Relaxed structures: P4/mmm Sr2Nb5O9(001) on P4/nmm BaHfN2(001)

1 cell of Sr2Nb5O9(001) on 1 of BaHfN2(001), with [010] along [100]; the film is strained by −0.4% and −0.4% in the plane and +0.4% along its normal. The learned potential PET-MAD placed the film on the substrate, for up to three pairs of terminations. DFT then relaxed up to 6 Å on each side of the interface, with the rest of the substrate held and the rest of the film rigid, and the same atoms of each slab alone.

The interface (6 Ba, 6 Hf, 12 N, 5 Nb, 9 O and 2 Sr atoms), relaxed in r2SCAN+rVV10:
40
Lattice="4.1228 0 0 0 4.1228 0 0 0 48" pbc="T T F"
Ba 0.004 2.057 6.666
N 2.055 4.116 7.014
Hf 2.061 4.12 8.978
N 2.062 2.059 9.701
N 0 4.122 9.699
Hf 0.001 2.061 10.41
N 0 2.061 12.389
Ba 2.061 0 12.606
Ba 0 2.061 15.138
N 2.061 0 15.356
Hf 2.061 0 17.335
N 0 0 18.05
N 2.061 2.061 18.05
Hf 0 2.061 18.765
N 0 2.061 20.744
Ba 2.061 0 20.962
Ba 0 2.061 23.494
N 2.061 0 23.711
Hf 2.062 0.001 25.683
N 0.001 0.002 26.397
N 2.062 2.063 26.398
Hf 0.001 2.063 27.111
N 0.002 2.064 29.081
Ba 2.063 0.002 29.352
O 0.002 0.002 31.223
Nb 0.002 2.064 31.248
O 2.063 2.064 31.223
Nb 0.002 0.003 33.326
O 2.063 0.002 33.338
Nb 2.064 2.064 33.326
Nb 0.001 2.063 35.324
O 0.002 0.002 35.478
O 2.063 2.064 35.478
Sr 2.068 0.006 37.193
O 4.119 2.06 37.424
O 0.011 0.002 39.385
Nb 0.009 2.066 39.38
O 2.065 2.067 39.385
Sr 2.089 0.01 41.013
O 4.099 2.049 41.337

The strained slab of P4/mmm Sr2Nb5O9(001) alone (5 Nb, 9 O and 2 Sr atoms), relaxed in r2SCAN+rVV10:
16
Lattice="4.1228 0 0 0 4.1228 0 0 0 24" pbc="T T F"
O 0.006 0.006 6.966
O 2.067 2.066 6.966
Nb 0.006 2.067 7.054
Nb 0.005 0.004 9.02
Nb 2.068 2.067 9.02
O 2.067 0.006 9.116
Nb 0.004 2.067 11.06
O 0.006 0.005 11.197
O 2.066 2.067 11.197
Sr 2.071 0.009 12.912
O 4.122 2.063 13.143
O 0.015 0.005 15.104
Nb 0.012 2.069 15.099
O 2.068 2.07 15.104
Sr 2.093 0.013 16.732
O 4.102 2.053 17.056

The interface (6 Ba, 6 Hf, 12 N, 5 Nb, 9 O and 2 Sr atoms), relaxed in r2SCAN+rVV10:
40
Lattice="4.1228 0 0 0 4.1228 0 0 0 50.4" pbc="T T F"
Ba 0.004 2.057 7.655
N 2.055 4.116 8.003
Hf 2.061 4.12 9.967
N 2.062 2.059 10.69
N 0 4.122 10.688
Hf 0.001 2.061 11.399
N 0 2.061 13.378
Ba 2.061 0 13.595
Ba 0 2.061 16.127
N 2.061 0 16.345
Hf 2.061 0 18.325
N 0 0 19.039
N 2.061 2.061 19.039
Hf 0 2.061 19.754
N 0 2.061 21.734
Ba 2.061 0 21.951
Ba 0 2.061 24.483
N 2.061 0 24.7
Hf 2.06 0 26.669
N 4.122 0 27.398
N 2.06 2.062 27.398
Hf 4.121 2.062 28.113
N 4.12 2.062 30.091
Ba 2.059 0 30.16
O 2.033 4.122 32.641
Sr 0.003 2.062 32.839
Nb 2.053 0 34.621
O 4.109 0 34.597
O 2.053 2.061 34.597
O 2.043 0 36.559
Sr 4.107 2.06 36.757
O 2.044 2.059 38.493
O 4.104 4.122 38.493
Nb 2.045 4.122 38.637
O 4.106 2.059 40.554
Nb 2.046 2.053 40.685
Nb 4.105 4.12 40.685
Nb 2.048 0.005 42.63
O 2.041 2.062 42.749
O 4.104 4.122 42.747

The strained slab of P4/mmm Sr2Nb5O9(001) alone (5 Nb, 9 O and 2 Sr atoms), relaxed in r2SCAN+rVV10:
16
Lattice="4.1228 0 0 0 4.1228 0 0 0 24" pbc="T T F"
O 2.03 0.05 6.958
Sr 4.083 1.981 7.262
O 2.022 2.044 8.898
Nb 2.022 4.082 8.899
O 4.087 4.078 8.894
O 2.024 0.006 10.859
Sr 4.101 2.057 11.114
O 4.09 0.005 12.803
O 2.031 2.065 12.803
Nb 2.031 0.005 12.947
O 4.093 2.065 14.864
Nb 4.091 0.004 14.995
Nb 2.032 2.059 14.995
Nb 2.034 0.011 16.939
O 4.091 0.005 17.057
O 2.028 2.068 17.059
